Relaxed structures from a DFT study of a vacancy of Te in free-standing monolayer GaTe

They can include metastable forms and reference structures, such as a clean host or a free molecule. Learned potentials proposed many of the starting structures, and made any amorphous part.

A slab (Ga72Te71), relaxed in rev-vdW-DF2:
143
Lattice="24.6431 0 0 -12.3216 21.3416 0 0 0 21" pbc="T T F"
Te -0.001 2.392 7.813
Te 4.066 2.385 8.121
Te 20.577 2.386 8.118
Te 6.153 5.925 8.135
Te 18.489 5.926 8.134
Te -2.031 5.954 8.078
Te 2.03 5.954 8.079
Te -4.1 9.494 8.139
Te 0 9.533 8.103
Te 4.1 9.494 8.141
Te -2.057 13.07 8.147
Te 2.057 13.07 8.148
Te -8.208 16.589 8.146
Te 8.208 16.589 8.146
Te 12.321 16.566 8.129
Te -10.241 20.126 8.082
Te 10.242 20.126 8.082
Te -6.152 20.16 8.119
Te 6.152 20.159 8.119
Te 8.192 2.38 8.176
Te 12.321 2.382 8.193
Te 16.45 2.38 8.175
Te 10.264 5.922 8.18
Te 14.379 5.922 8.18
Te 8.208 9.474 8.167
Te 12.321 9.47 8.176
Te 16.434 9.475 8.166
Te -6.158 13.041 8.161
Te 6.158 13.041 8.162
Te 10.263 13.023 8.162
Te 14.38 13.023 8.162
Te -4.109 16.614 8.159
Te 0 16.621 8.163
Te 4.109 16.614 8.159
Te -2.053 20.173 8.165
Te 2.053 20.172 8.165
Ga 0 0.108 9.132
Ga -1.946 3.555 9.346
Ga 1.944 3.555 9.345
Ga 4.113 0.011 9.377
Ga 8.203 0.003 9.436
Ga 16.44 0.003 9.435
Ga 20.53 0.011 9.375
Ga 6.106 3.557 9.42
Ga 18.537 3.557 9.419
Ga -4.079 7.102 9.385
Ga 4.079 7.103 9.386
Ga 8.194 7.1 9.44
Ga 16.449 7.1 9.439
Ga 0 7.159 9.377
Ga -6.149 10.663 9.433
Ga -2.046 10.691 9.41
Ga 2.046 10.691 9.412
Ga 6.148 10.663 9.435
Ga 10.262 10.652 9.446
Ga 14.381 10.652 9.446
Ga -4.109 14.242 9.433
Ga 0 14.246 9.431
Ga 4.108 14.242 9.434
Ga 8.213 14.22 9.436
Ga 12.321 14.203 9.429
Ga 16.43 14.221 9.435
Ga -6.165 17.804 9.423
Ga -2.056 17.802 9.44
Ga 2.056 17.802 9.44
Ga 6.165 17.804 9.423
Ga 10.275 17.772 9.391
Ga 14.368 17.772 9.391
Ga 12.322 0.005 9.454
Ga 10.25 3.553 9.461
Ga 14.393 3.553 9.461
Ga 12.321 7.1 9.457
Ga 12.322 21.196 11.602
Ga 4.074 0.038 11.829
Ga 20.569 0.038 11.827
Ga -1.418 3.449 11.789
Ga 1.417 3.45 11.789
Ga -4.044 7.057 11.841
Ga 4.045 7.057 11.842
Ga -0.001 7.165 11.837
Ga 10.289 17.762 11.849
Ga 14.354 17.761 11.849
Ga 8.182 0.012 11.893
Ga 12.322 0.009 11.911
Ga 16.461 0.012 11.892
Ga 10.22 3.55 11.921
Ga 14.424 3.55 11.92
Ga 5.981 3.55 11.877
Ga 18.662 3.55 11.876
Ga 8.179 7.088 11.899
Ga 12.322 7.094 11.915
Ga 16.464 7.088 11.897
Ga -6.137 10.648 11.891
Ga 6.137 10.648 11.892
Ga 10.258 10.647 11.903
Ga 14.385 10.647 11.903
Ga -2.046 10.688 11.868
Ga 2.046 10.687 11.869
Ga -4.111 14.246 11.889
Ga 0 14.245 11.889
Ga 4.111 14.246 11.89
Ga 8.215 14.222 11.894
Ga 12.321 14.196 11.887
Ga 16.428 14.222 11.892
Ga -6.178 17.819 11.881
Ga -2.06 17.807 11.898
Ga 2.061 17.807 11.898
Ga 6.178 17.819 11.882
Te 3.765 2.408 13.016
Te 20.878 2.408 13.015
Te -1.967 5.837 13.065
Te 1.966 5.837 13.066
Te -4.066 9.443 13.135
Te 4.065 9.442 13.136
Te 12.321 16.585 13.15
Te -10.334 20.205 13.07
Te 10.333 20.206 13.069
Te 8.097 2.381 13.154
Te 12.322 2.379 13.181
Te 16.547 2.381 13.153
Te 6.094 5.914 13.158
Te 10.245 5.924 13.187
Te 14.398 5.924 13.186
Te 18.548 5.913 13.156
Te -0.001 9.509 13.151
Te 8.192 9.466 13.173
Te 12.322 9.473 13.183
Te 16.452 9.466 13.172
Te -6.153 13.035 13.165
Te 6.153 13.036 13.166
Te 10.264 13.029 13.173
Te 14.379 13.029 13.172
Te -2.058 13.057 13.16
Te 2.057 13.057 13.16
Te -8.23 16.618 13.154
Te -4.127 16.624 13.162
Te 0 16.619 13.169
Te 4.127 16.624 13.163
Te 8.23 16.618 13.154
Te -6.219 20.193 13.157
Te -2.074 20.178 13.177
Te 2.075 20.178 13.177
Te 6.219 20.194 13.156

A slab (Ga128Te127), relaxed in r2SCAN+rVV10:
255
Lattice="32.5154 0 0 -16.2577 28.1592 0 0 0 21" pbc="T T F"
Te 0 2.363 7.824
Te 4.017 2.361 8.126
Te 28.499 2.361 8.126
Te -2.012 5.89 8.079
Te 2.012 5.89 8.079
Te 6.089 5.865 8.147
Te 26.426 5.865 8.147
Te 0 9.438 8.105
Te 16.258 23.43 8.138
Te -14.205 26.955 8.086
Te -10.152 26.984 8.131
Te 10.152 26.984 8.131
Te 14.205 26.955 8.086
Te 8.098 2.353 8.193
Te 12.178 2.354 8.229
Te 16.258 2.353 8.24
Te 20.338 2.354 8.23
Te 24.418 2.353 8.193
Te 10.153 5.862 8.21
Te 14.222 5.862 8.234
Te 18.293 5.862 8.234
Te 22.362 5.862 8.211
Te -4.059 9.398 8.15
Te 4.059 9.398 8.15
Te 8.124 9.381 8.194
Te 12.19 9.375 8.221
Te 16.258 9.374 8.231
Te 20.325 9.375 8.222
Te 24.391 9.381 8.194
Te -6.096 12.91 8.19
Te -2.037 12.938 8.164
Te 2.036 12.938 8.164
Te 6.096 12.91 8.19
Te 10.158 12.896 8.209
Te 14.224 12.89 8.219
Te 18.291 12.89 8.219
Te 22.357 12.896 8.209
Te -8.128 16.425 8.204
Te -4.068 16.446 8.192
Te 4.068 16.446 8.192
Te 8.128 16.425 8.203
Te 12.189 16.41 8.205
Te 16.258 16.406 8.205
Te 20.326 16.41 8.205
Te 0 16.452 8.189
Te -10.159 19.939 8.194
Te 10.159 19.939 8.194
Te 14.221 19.923 8.182
Te 18.295 19.923 8.182
Te -6.098 19.957 8.2
Te -2.033 19.965 8.204
Te 2.033 19.965 8.204
Te 6.098 19.957 8.2
Te -12.187 23.452 8.159
Te -8.128 23.47 8.19
Te -4.065 23.48 8.208
Te 0 23.483 8.215
Te 4.065 23.48 8.208
Te 8.128 23.47 8.189
Te 12.187 23.452 8.159
Te -6.098 26.996 8.197
Te -2.033 26.999 8.222
Te 2.033 26.999 8.222
Te 6.097 26.996 8.197
Ga 0 0.108 9.136
Ga -1.918 3.52 9.33
Ga 1.919 3.52 9.33
Ga 4.064 0.008 9.359
Ga 8.111 0.001 9.437
Ga 24.405 0.001 9.437
Ga 28.451 0.008 9.359
Ga 6.032 3.522 9.414
Ga 26.483 3.522 9.414
Ga -4.034 7.03 9.376
Ga 4.034 7.03 9.376
Ga 8.102 7.029 9.445
Ga 24.414 7.029 9.445
Ga 0 7.085 9.352
Ga -6.081 10.554 9.438
Ga -2.024 10.579 9.401
Ga 2.024 10.579 9.401
Ga 6.08 10.554 9.437
Ga -4.065 14.094 9.442
Ga 0 14.096 9.432
Ga 4.064 14.094 9.442
Ga 12.195 21.113 9.438
Ga 16.258 21.096 9.427
Ga 20.32 21.113 9.439
Ga 14.234 24.628 9.379
Ga 18.281 24.628 9.379
Ga -10.169 24.655 9.422
Ga 10.169 24.655 9.422
Ga 12.184 0.004 9.477
Ga 16.258 0.004 9.489
Ga 20.331 0.004 9.478
Ga 10.124 3.517 9.472
Ga 14.214 3.517 9.495
Ga 18.301 3.517 9.495
Ga 22.391 3.517 9.472
Ga 12.18 7.03 9.483
Ga 16.258 7.029 9.494
Ga 20.335 7.029 9.483
Ga 10.149 10.548 9.468
Ga 14.221 10.545 9.484
Ga 18.294 10.545 9.484
Ga 22.366 10.548 9.469
Ga -8.123 14.075 9.461
Ga 8.123 14.075 9.461
Ga 12.188 14.065 9.472
Ga 16.258 14.063 9.475
Ga 20.327 14.065 9.472
Ga -10.16 17.594 9.461
Ga -6.098 17.61 9.459
Ga -2.034 17.614 9.455
Ga 2.034 17.614 9.455
Ga 6.098 17.61 9.459
Ga 10.16 17.594 9.461
Ga 14.223 17.582 9.458
Ga 18.292 17.582 9.458
Ga -8.132 21.127 9.454
Ga -4.068 21.132 9.465
Ga 0 21.134 9.468
Ga 4.068 21.132 9.464
Ga 8.132 21.127 9.454
Ga -6.103 24.652 9.458
Ga -2.035 24.651 9.476
Ga 2.035 24.651 9.476
Ga 6.103 24.652 9.458
Ga 16.258 27.992 11.563
Ga -1.375 3.426 11.732
Ga 1.375 3.426 11.732
Ga 4.024 0.04 11.78
Ga 28.491 0.04 11.78
Ga 5.892 3.515 11.838
Ga 26.624 3.515 11.838
Ga -3.993 6.981 11.8
Ga 3.993 6.981 11.8
Ga 0 7.093 11.781
Ga -2.021 10.57 11.828
Ga 2.021 10.57 11.828
Ga 14.25 24.62 11.807
Ga 18.265 24.62 11.807
Ga -10.186 24.673 11.85
Ga 10.186 24.673 11.85
Ga 8.081 0.011 11.864
Ga 12.169 0.006 11.903
Ga 16.258 0.004 11.916
Ga 20.346 0.006 11.904
Ga 24.435 0.011 11.864
Ga 10.073 3.514 11.899
Ga 14.2 3.516 11.922
Ga 18.315 3.516 11.922
Ga 22.443 3.514 11.9
Ga 8.077 7.015 11.873
Ga 12.168 7.025 11.91
Ga 16.258 7.027 11.921
Ga 20.347 7.025 11.91
Ga 24.439 7.015 11.872
Ga -6.062 10.533 11.864
Ga 6.062 10.533 11.864
Ga 10.138 10.542 11.895
Ga 14.217 10.545 11.911
Ga 18.298 10.545 11.911
Ga 22.377 10.542 11.895
Ga -8.116 14.068 11.888
Ga -4.062 14.088 11.868
Ga 0 14.088 11.859
Ga 4.062 14.088 11.868
Ga 8.116 14.068 11.888
Ga 12.184 14.065 11.898
Ga 16.258 14.065 11.902
Ga 20.331 14.065 11.899
Ga -10.161 17.598 11.888
Ga -6.099 17.61 11.886
Ga -2.034 17.61 11.882
Ga 2.034 17.611 11.882
Ga 6.099 17.61 11.885
Ga 10.161 17.598 11.888
Ga 14.223 17.586 11.884
Ga 18.293 17.585 11.884
Ga -8.14 21.135 11.88
Ga -4.072 21.133 11.891
Ga 0 21.132 11.894
Ga 4.072 21.133 11.891
Ga 8.14 21.135 11.88
Ga 12.203 21.124 11.865
Ga 16.258 21.096 11.853
Ga 20.312 21.124 11.866
Ga -6.115 24.658 11.885
Ga -2.039 24.652 11.903
Ga 2.039 24.652 11.903
Ga 6.115 24.658 11.885
Te 3.697 2.383 12.948
Te 28.818 2.383 12.948
Te -1.937 5.773 12.997
Te 1.936 5.773 12.997
Te -14.292 27.035 13.011
Te 14.292 27.035 13.011
Te 7.975 2.355 13.107
Te 24.541 2.355 13.107
Te 6.013 5.849 13.105
Te 26.502 5.849 13.105
Te -4.013 9.336 13.082
Te 4.013 9.336 13.082
Te 0 9.401 13.09
Te 8.09 9.365 13.134
Te 24.425 9.365 13.134
Te -6.075 12.886 13.13
Te -2.03 12.906 13.112
Te 2.03 12.906 13.112
Te 6.075 12.886 13.13
Te -8.125 16.423 13.144
Te -4.066 16.432 13.139
Te 0 16.431 13.132
Te 4.066 16.432 13.138
Te 8.125 16.423 13.144
Te 12.19 16.42 13.15
Te 16.258 16.421 13.149
Te 20.325 16.42 13.15
Te 14.228 19.944 13.129
Te 18.288 19.944 13.129
Te -10.173 19.957 13.136
Te -6.109 19.96 13.145
Te -2.037 19.957 13.148
Te 2.037 19.957 13.147
Te 6.109 19.96 13.145
Te 10.173 19.958 13.136
Te -12.22 23.493 13.104
Te -8.164 23.492 13.127
Te 8.164 23.492 13.127
Te 12.22 23.493 13.104
Te 16.258 23.459 13.095
Te -10.236 27.024 13.103
Te -6.144 27.005 13.143
Te 6.144 27.005 13.143
Te 10.236 27.024 13.103
Te 12.133 2.351 13.159
Te 16.258 2.35 13.173
Te 20.383 2.351 13.159
Te 10.111 5.861 13.152
Te 14.209 5.864 13.176
Te 18.306 5.864 13.176
Te 22.405 5.861 13.152
Te 12.173 9.376 13.163
Te 16.258 9.379 13.172
Te 20.343 9.376 13.163
Te 10.145 12.894 13.152
Te 14.22 12.898 13.162
Te 18.295 12.898 13.162
Te 22.37 12.894 13.152
Te -4.083 23.482 13.15
Te 0 23.478 13.158
Te 4.083 23.482 13.15
Te -2.048 26.997 13.166
Te 2.048 26.997 13.166

A slab (Ga72Te71, charge -1, net moment 1 μB), relaxed in rev-vdW-DF2:
143
Lattice="24.6431 0 0 -12.3216 21.3416 0 0 0 21" pbc="T T F"
Te 0.034 2.351 7.787
Te 4.114 2.382 8.096
Te 6.172 5.938 8.145
Te 2.047 5.971 8.086
Te -0.008 9.504 8.149
Te 12.319 16.584 8.145
Te -10.274 20.145 8.096
Te 10.228 20.14 8.087
Te -6.165 20.158 8.131
Te 6.14 20.153 8.149
Te 8.215 2.381 8.18
Te 12.337 2.377 8.212
Te 16.465 2.371 8.207
Te 20.602 2.362 8.197
Te -2.013 5.875 8.197
Te 10.286 5.926 8.195
Te 14.402 5.918 8.215
Te 18.516 5.909 8.194
Te -4.089 9.454 8.207
Te 4.106 9.5 8.16
Te 8.223 9.486 8.179
Te 12.339 9.475 8.202
Te 16.451 9.466 8.215
Te -6.159 13.026 8.212
Te 6.156 13.045 8.17
Te 10.271 13.034 8.179
Te 14.386 13.028 8.195
Te -2.067 13.05 8.187
Te 2.043 13.053 8.177
Te -8.223 16.593 8.18
Te -4.122 16.604 8.187
Te -0.015 16.608 8.189
Te 4.092 16.602 8.177
Te 8.201 16.593 8.16
Te -2.065 20.166 8.187
Te 2.04 20.163 8.187
Ga -0.026 0.1 9.293
Ga 1.954 3.529 9.292
Ga 4.084 0.013 9.378
Ga 8.184 0.003 9.445
Ga -1.856 3.443 9.436
Ga 6.124 3.559 9.417
Ga 0.02 7.127 9.435
Ga 4.091 7.103 9.401
Ga 8.213 7.109 9.447
Ga 2.041 10.67 9.439
Ga 6.157 10.672 9.444
Ga 4.101 14.231 9.449
Ga 8.211 14.23 9.444
Ga 12.325 14.231 9.447
Ga -6.179 17.809 9.445
Ga 6.155 17.796 9.439
Ga 10.269 17.804 9.401
Ga 14.355 17.815 9.418
Ga 8.213 21.318 9.435
Ga 12.311 -0.001 9.471
Ga 14.41 3.543 9.487
Ga 18.556 3.534 9.475
Ga 10.265 3.552 9.472
Ga -4.05 7.061 9.474
Ga 12.341 7.102 9.478
Ga 16.474 7.087 9.484
Ga -6.131 10.648 9.487
Ga -2.043 10.672 9.461
Ga 10.275 10.666 9.461
Ga 14.395 10.66 9.478
Ga -8.212 14.233 9.472
Ga -4.112 14.237 9.471
Ga -0.011 14.233 9.46
Ga -2.071 17.795 9.462
Ga 2.043 17.792 9.46
Ga 4.111 21.332 9.461
Ga 4.004 0.059 11.83
Ga 24.389 0.423 11.785
Ga -1.222 3.077 11.844
Ga 1.561 3.566 11.785
Ga 8.147 0.014 11.903
Ga 12.297 0.002 11.927
Ga 14.429 3.539 11.946
Ga 18.665 3.516 11.93
Ga 6.018 3.567 11.874
Ga 10.232 3.552 11.93
Ga -3.981 6.976 11.929
Ga 0.002 7.118 11.894
Ga 4.084 7.095 11.857
Ga 8.206 7.104 11.904
Ga 12.342 7.099 11.935
Ga 16.493 7.077 11.943
Ga -6.119 10.633 11.946
Ga -2.047 10.67 11.918
Ga 2.037 10.666 11.897
Ga 6.152 10.67 11.9
Ga 10.274 10.668 11.918
Ga 14.398 10.66 11.935
Ga -4.121 14.248 11.927
Ga -0.015 14.234 11.917
Ga 4.1 14.232 11.905
Ga 8.211 14.235 11.9
Ga 12.326 14.239 11.904
Ga -8.228 14.261 11.93
Ga -6.207 17.835 11.903
Ga -2.084 17.802 11.92
Ga 2.041 17.795 11.917
Ga 6.157 17.802 11.897
Ga 10.273 17.814 11.857
Ga 14.295 17.903 11.874
Ga 4.111 21.336 11.918
Ga 8.212 21.338 11.895
Te 3.829 2.444 13.021
Te -10.47 20.361 13.022
Te 20.828 2.364 13.07
Te -1.901 5.679 13.07
Te 2.041 5.912 13.128
Te 10.275 20.174 13.129
Te 8.115 2.39 13.161
Te 12.319 2.374 13.197
Te 16.525 2.361 13.187
Te 6.132 5.931 13.158
Te 10.263 5.929 13.196
Te 14.407 5.918 13.21
Te 18.556 5.885 13.213
Te -4.05 9.407 13.187
Te -0.002 9.486 13.189
Te 4.095 9.47 13.153
Te 8.208 9.482 13.179
Te 12.329 9.481 13.201
Te 16.454 9.463 13.21
Te -6.165 13.043 13.197
Te 2.047 13.043 13.178
Te 6.156 13.045 13.179
Te 10.268 13.049 13.179
Te 14.372 13.046 13.196
Te -2.068 13.051 13.196
Te -4.153 16.632 13.187
Te -0.021 16.611 13.188
Te 4.103 16.604 13.178
Te 8.222 16.617 13.153
Te 12.305 16.622 13.158
Te -8.28 16.676 13.161
Te -6.264 20.216 13.157
Te -2.105 20.179 13.187
Te 2.038 20.164 13.196
Te 6.159 20.158 13.189

A slab (Ga128Te127, charge -1, net moment 1 μB), relaxed in r2SCAN+rVV10:
255
Lattice="32.5154 0 0 -16.2577 28.1592 0 0 0 21" pbc="T T F"
Te 0.038 2.325 7.807
Te 4.061 2.361 8.108
Te 2.03 5.906 8.098
Te -14.239 26.981 8.108
Te -10.165 26.988 8.146
Te 14.19 26.968 8.098
Te 20.344 2.349 8.25
Te 24.428 2.345 8.23
Te 28.522 2.341 8.21
Te 8.12 2.356 8.197
Te 12.191 2.352 8.236
Te 16.265 2.35 8.25
Te -1.992 5.808 8.211
Te 26.453 5.847 8.217
Te 6.107 5.879 8.155
Te 10.171 5.867 8.215
Te 14.239 5.865 8.243
Te -4.042 9.351 8.23
Te -0.005 9.409 8.161
Te 4.065 9.407 8.173
Te 8.137 9.394 8.202
Te 12.206 9.384 8.23
Te 16.275 9.379 8.249
Te -2.04 12.914 8.217
Te 2.027 12.923 8.204
Te 6.098 12.917 8.204
Te 10.167 12.907 8.22
Te 14.237 12.9 8.236
Te 18.305 12.896 8.249
Te -4.074 16.43 8.238
Te -0.012 16.436 8.225
Te 4.057 16.436 8.215
Te 8.126 16.428 8.216
Te 12.196 16.42 8.22
Te 16.266 16.417 8.23
Te 20.33 16.415 8.244
Te -10.168 19.945 8.236
Te 6.084 19.948 8.215
Te 10.152 19.94 8.204
Te 14.223 19.936 8.201
Te 18.294 19.937 8.215
Te -6.108 19.95 8.238
Te -2.046 19.954 8.236
Te 2.019 19.954 8.227
Te -12.207 23.469 8.196
Te -8.141 23.47 8.217
Te -4.077 23.473 8.234
Te -0.014 23.474 8.236
Te 4.05 23.471 8.225
Te 8.112 23.462 8.204
Te 12.176 23.455 8.173
Te 16.252 23.451 8.155
Te -6.106 26.994 8.217
Te -2.041 26.993 8.237
Te 2.023 26.992 8.237
Te 6.086 26.989 8.217
Te 10.139 26.978 8.161
Te 18.31 5.862 8.253
Te 22.383 5.856 8.253
Te 20.343 9.374 8.256
Te 24.41 9.366 8.253
Te -6.088 12.886 8.251
Te 22.368 12.891 8.254
Te -8.128 16.418 8.251
Ga -0.029 0.097 9.288
Ga 1.933 3.496 9.289
Ga 4.038 0.015 9.369
Ga 8.093 0.005 9.448
Ga -1.829 3.402 9.429
Ga 6.05 3.527 9.413
Ga 4.049 7.033 9.395
Ga 8.118 7.038 9.448
Ga 0.021 7.053 9.423
Ga 2.022 10.558 9.44
Ga 12.188 21.124 9.45
Ga 16.254 21.129 9.448
Ga 10.157 24.649 9.44
Ga -10.184 24.667 9.448
Ga 14.223 24.655 9.395
Ga 18.26 24.676 9.413
Ga 12.193 28.134 9.423
Ga 12.176 0.003 9.489
Ga 16.25 0 9.501
Ga 10.138 3.519 9.477
Ga 14.223 3.518 9.501
Ga 18.309 3.514 9.508
Ga 22.402 3.503 9.504
Ga 26.499 3.497 9.48
Ga -4.005 6.982 9.481
Ga 12.194 7.035 9.488
Ga 16.273 7.031 9.507
Ga 20.353 7.024 9.512
Ga 24.44 7.009 9.502
Ga -6.058 10.526 9.504
Ga 18.31 10.549 9.51
Ga 22.383 10.541 9.512
Ga -2.016 10.555 9.467
Ga 6.09 10.561 9.45
Ga 10.162 10.557 9.475
Ga 14.235 10.553 9.497
Ga -8.114 14.066 9.509
Ga -4.061 14.079 9.494
Ga -0.006 14.081 9.474
Ga 4.061 14.083 9.466
Ga 8.127 14.08 9.472
Ga 12.197 14.077 9.484
Ga 16.268 14.075 9.497
Ga 20.338 14.071 9.508
Ga -10.16 17.603 9.502
Ga -6.101 17.606 9.502
Ga -2.041 17.605 9.492
Ga 2.024 17.604 9.481
Ga 6.091 17.602 9.474
Ga 10.16 17.601 9.472
Ga 14.228 17.6 9.475
Ga 18.295 17.601 9.488
Ga -12.205 21.14 9.477
Ga -8.141 21.133 9.489
Ga -4.078 21.128 9.495
Ga -0.011 21.126 9.491
Ga 4.056 21.124 9.481
Ga 8.123 21.121 9.465
Ga -2.047 24.646 9.495
Ga 2.023 24.644 9.492
Ga 6.092 24.644 9.474
Ga -6.117 24.651 9.481
Ga 8.141 28.148 9.467
Ga 4.066 28.156 9.494
Ga 32.265 0.415 11.736
Ga 1.547 3.53 11.737
Ga 3.959 0.06 11.791
Ga -1.159 3.016 11.784
Ga 5.934 3.534 11.838
Ga 4.037 7.019 11.82
Ga 14.229 24.674 11.82
Ga 18.197 24.773 11.838
Ga 8.051 0.018 11.875
Ga 12.155 0.006 11.915
Ga 16.244 0 11.927
Ga 28.454 -0.002 11.85
Ga 10.092 3.519 11.905
Ga 14.208 3.517 11.928
Ga 18.313 3.512 11.935
Ga 22.438 3.497 11.932
Ga 26.621 3.474 11.904
Ga -3.924 6.889 11.904
Ga 0.003 7.039 11.851
Ga 8.104 7.029 11.875
Ga 12.184 7.032 11.914
Ga 16.27 7.03 11.934
Ga 20.361 7.02 11.938
Ga 24.468 6.993 11.93
Ga -6.035 10.498 11.932
Ga -2.014 10.543 11.894
Ga 2.018 10.547 11.868
Ga 18.309 10.549 11.937
Ga 22.391 10.537 11.939
Ga 6.081 10.553 11.877
Ga 10.153 10.553 11.902
Ga 14.229 10.553 11.923
Ga -8.11 14.064 11.936
Ga -4.057 14.076 11.92
Ga -0.005 14.075 11.901
Ga 4.059 14.078 11.892
Ga 8.123 14.077 11.899
Ga 12.193 14.08 11.91
Ga 16.265 14.079 11.923
Ga 20.338 14.074 11.935
Ga -10.167 17.617 11.929
Ga -6.103 17.611 11.928
Ga -2.041 17.604 11.919
Ga 2.026 17.602 11.907
Ga 6.092 17.602 11.9
Ga 10.16 17.606 11.898
Ga 14.227 17.61 11.902
Ga 18.292 17.612 11.914
Ga -8.154 21.15 11.916
Ga -4.084 21.133 11.922
Ga -0.012 21.126 11.918
Ga 4.059 21.124 11.907
Ga 8.127 21.125 11.891
Ga 12.192 21.137 11.876
Ga 16.254 21.146 11.875
Ga -12.227 21.18 11.904
Ga -2.054 24.649 11.922
Ga 2.024 24.644 11.919
Ga 6.098 24.646 11.901
Ga -10.216 24.697 11.875
Ga -6.136 24.662 11.908
Ga 10.164 24.658 11.868
Ga 4.071 28.155 11.92
Ga 8.152 28.152 11.894
Te 28.764 2.333 13.009
Te 3.774 2.418 12.967
Te -1.865 5.604 13.01
Te -14.433 27.201 12.966
Te 24.508 2.33 13.15
Te 8.003 2.368 13.115
Te 2.018 5.839 13.06
Te 6.056 5.868 13.11
Te 0.009 9.373 13.143
Te 4.049 9.364 13.109
Te 8.112 9.378 13.14
Te 2.033 12.895 13.141
Te 6.09 12.899 13.148
Te 10.164 19.956 13.147
Te 14.224 19.965 13.14
Te 8.138 23.471 13.141
Te 12.205 23.49 13.109
Te 16.236 23.5 13.11
Te -12.275 23.564 13.115
Te 10.177 26.986 13.143
Te 14.243 27.012 13.059
Te -10.273 27.05 13.112
Te 16.255 2.348 13.183
Te 20.363 2.341 13.177
Te 12.147 2.354 13.167
Te 22.406 5.847 13.185
Te 26.51 5.814 13.175
Te 10.133 5.869 13.155
Te 14.22 5.866 13.182
Te 18.31 5.86 13.192
Te -3.989 9.289 13.15
Te 12.185 9.383 13.169
Te 16.264 9.382 13.187
Te 20.346 9.373 13.193
Te 24.43 9.351 13.185
Te -6.07 12.872 13.178
Te -2.027 12.894 13.165
Te 10.155 12.904 13.16
Te 14.225 12.906 13.175
Te 18.297 12.903 13.187
Te 22.371 12.893 13.193
Te -8.131 16.428 13.184
Te -4.07 16.429 13.18
Te -0.004 16.424 13.166
Te 4.061 16.425 13.158
Te 8.127 16.427 13.155
Te 12.193 16.432 13.16
Te 16.256 16.435 13.169
Te 20.32 16.432 13.182
Te 2.026 19.95 13.168
Te 6.096 19.949 13.158
Te -10.192 19.984 13.168
Te -6.121 19.967 13.178
Te -2.047 19.955 13.176
Te 18.274 19.969 13.155
Te -8.186 23.508 13.152
Te -4.098 23.485 13.172
Te -0.015 23.474 13.176
Te 4.064 23.47 13.165
Te -6.161 27.014 13.153
Te -2.062 26.996 13.178
Te 2.027 26.989 13.18
Te 6.109 26.988 13.164
